Relaxed point defects in Zr3Os3SiP2 (P-62m)

Each is one defect in a periodic cell, named by the atoms that it adds and removes. Nearby atoms may have rearranged, and its site needn't be the most stable one. Unless it was free, the lattice is the bulk crystal's, which may come from another functional.

One interstitial H atom (HOs6P4Si2Zr6), relaxed in PBEsol with the lattice free:
19
Lattice="6.4216 0.0399 -0.0004 3.1762 -5.5812 0.0004 0.0005 0.0008 -7.6874" pbc="T T T"
Os 8.016 -5.539 -5.785
Os 3.98 -4.189 -5.757
P 6.415 -3.68 -5.789
P 3.204 -1.826 -5.789
Os 0.794 -1.369 -5.785
H 4.044 -4.08 -3.87
Zr 1.834 -3.22 -3.857
Zr 5.062 -2.317 -3.857
Si 6.356 -0.074 -3.857
Zr 2.716 0.018 -3.858
Os 3.979 -4.192 -1.96
Os 8.014 -5.54 -1.93
P 6.414 -3.681 -1.926
P 3.204 -1.828 -1.926
Os 0.793 -1.371 -1.93
Zr 5.886 -5.545 -0.014
Zr 1.853 -3.217 -0.014
Zr 5.054 -2.33 -0.014
Si 6.415 0.028 -0.015
